Relaxed crystal structures

BiTiO3Br (C2/m), relaxed in optB86b-vdW:
{"group": "C2/m", "cell": {"a": 9.695, "b": 3.886, "c": 11.374, "beta": 107.05}, "sites": [["Bi", "4i", 0.237, 0, 0.2243], ["Ti", "4i", 0.3748, 0, 0.5581], ["O", "4i", 0.1655, 0, 0.4477], ["O", "4i", 0.3322, 0, 0.7093], ["O", "4i", 0.4219, 0, 0.3911], ["Br", "4i", 0.0991, 0, 0.892]]}

BaBi2O6 (P-31m), relaxed in optB86b-vdW:
{"group": "P-31m", "cell": {"a": 5.651, "c": 5.715}, "sites": [["Ba", "1a", 0, 0, 0], ["Bi", "2d", "1/3", "2/3", 0.5], ["O", "6k", 0.38, 0, 0.2893]]}

BiSbO4 (C2/c), relaxed in optB86b-vdW:
{"group": "C2/c", "cell": {"a": 12.064, "b": 4.966, "c": 5.504, "beta": 106.29}, "sites": [["Sb", "4c", 0.25, 0.25, 0], ["Bi", "4e", 0, 0.2549, 0.25], ["O", "8f", 0.1845, 0.0526, 0.6676], ["O", "8f", 0.0953, 0.4055, 0.963]]}

BiIO6 (R3), relaxed in optB86b-vdW:
{"group": "R3", "cell": {"a": 5.421, "c": 14.319}, "sites": [["Bi", "3a", 0, 0, 0], ["I", "3a", 0, 0, 0.3339], ["O", "9b", 0.3094, 0.3652, 0.0781], ["O", "9b", 0.0598, 0.3649, 0.9219]]}

LiBiTeO6 (R3), relaxed in optB86b-vdW:
{"group": "R3", "cell": {"a": 5.394, "c": 14.64}, "sites": [["Li", "3a", 0, 0, 0.8], ["Bi", "3a", 0, 0, 0.0139], ["Te", "3a", 0, 0, 0.3324], ["O", "9b", 0.3314, 0.369, 0.0809], ["O", "9b", 0.0586, 0.3427, 0.9267]]}

BiOCl (P4/nmm), relaxed in optB86b-vdW:
{"group": "P4/nmm", "origin": 2, "cell": {"a": 3.909, "c": 7.373}, "sites": [["Bi", "2c", 0.25, 0.25, 0.1719], ["O", "2a", 0.75, 0.25, 0], ["Cl", "2c", 0.25, 0.25, 0.6475]]}

TlBiO2Cl2 (Pmma), relaxed in optB86b-vdW:
{"group": "Pmma", "cell": {"a": 5.741, "b": 5.707, "c": 6.511}, "sites": [["Tl", "2e", 0.25, 0, -0.1774], ["Bi", "2f", 0.25, 0.5, 0.1781], ["O", "4g", 0, 0.2483, 0], ["Cl", "2e", 0.25, 0, 0.3989], ["Cl", "2f", 0.25, 0.5, 0.6475]]}

TlBiO2Cl2 (Pmma), no spin, relaxed in optB86b-vdW:
{"group": "Pmma", "cell": {"a": 5.74, "b": 5.706, "c": 6.513}, "sites": [["Tl", "2e", 0.25, 0, 0.8227], ["Bi", "2f", 0.25, 0.5, 0.1781], ["O", "4g", 0, 0.2483, 0], ["Cl", "2e", 0.25, 0, 0.3987], ["Cl", "2f", 0.25, 0.5, 0.6475]]}

TlBiCl6 (P312), relaxed in optB86b-vdW:
{"group": "P312", "cell": {"a": 6.743, "c": 6.011}, "sites": [["Bi", "1a", 0, 0, 0], ["Tl", "1c", "1/3", "2/3", 0], ["Cl", "6l", 0.3313, 0.3455, 0.2515]]}

Bi2ZrO4Cl2 (I4/mmm), relaxed in optB86b-vdW:
{"group": "I4/mmm", "cell": {"a": 3.754, "c": 20.679}, "sites": [["Zr", "2a", 0, 0, 0], ["Bi", "4e", 0, 0, 0.3757], ["O", "8g", 0, 0.5, 0.0602], ["Cl", "4e", 0, 0, 0.1933]]}

Bi2PoO4Cl2 (I4/mmm), relaxed in r2SCAN+rVV10:
{"group": "I4/mmm", "cell": {"a": 3.867, "c": 20.266}, "sites": [["Po", "2a", 0, 0, 0], ["Bi", "4e", 0, 0, 0.3707], ["O", "8g", 0, 0.5, 0.0666], ["Cl", "4e", 0, 0, 0.1953]]}

TlBiCl6 (C2/m), relaxed in optB88-vdW:
{"group": "C2/m", "cell": {"a": 12.243, "b": 3.924, "c": 9.771, "beta": 91.41}, "sites": [["Tl", "2a", 0, 0, 0], ["Bi", "2c", 0, 0, 0.5], ["Cl", "4i", 0.095, 0, 0.2476], ["Cl", "4i", 0.6361, 0, 0.935], ["Cl", "4i", 0.6446, 0, 0.5776]]}

TlBiCl6 (C2/m), relaxed in optB86b-vdW:
{"group": "C2/m", "cell": {"a": 12.275, "b": 3.9, "c": 9.734, "beta": 91.55}, "sites": [["Tl", "2a", 0, 0, 0], ["Bi", "2c", 0, 0, 0.5], ["Cl", "4i", 0.0939, 0, 0.2476], ["Cl", "4i", 0.6351, 0, 0.9358], ["Cl", "4i", 0.6443, 0, 0.5774]]}

TlBiCl6 (C2), relaxed in optB86b-vdW:
{"group": "C2", "cell": {"a": 6.774, "b": 11.748, "c": 6.343, "beta": 110.48}, "sites": [["Tl", "2a", 0, 0.1667, 0], ["Bi", "2a", 0, 0.8348, 0], ["Cl", "4c", 0.2361, 0.0066, 0.2593], ["Cl", "4c", 0.2461, 0.3253, 0.2543], ["Cl", "4c", 0.2626, 0.669, 0.25]]}

TlBiCl6 (R3), relaxed in optB86b-vdW:
{"group": "R3", "cell": {"a": 6.773, "c": 17.772}, "sites": [["Bi", "3a", 0, 0, 0], ["Tl", "3a", 0, 0, 0.3321], ["Cl", "9b", 0.3349, 0.349, 0.0834], ["Cl", "9b", 0.0213, 0.3425, 0.9131]]}
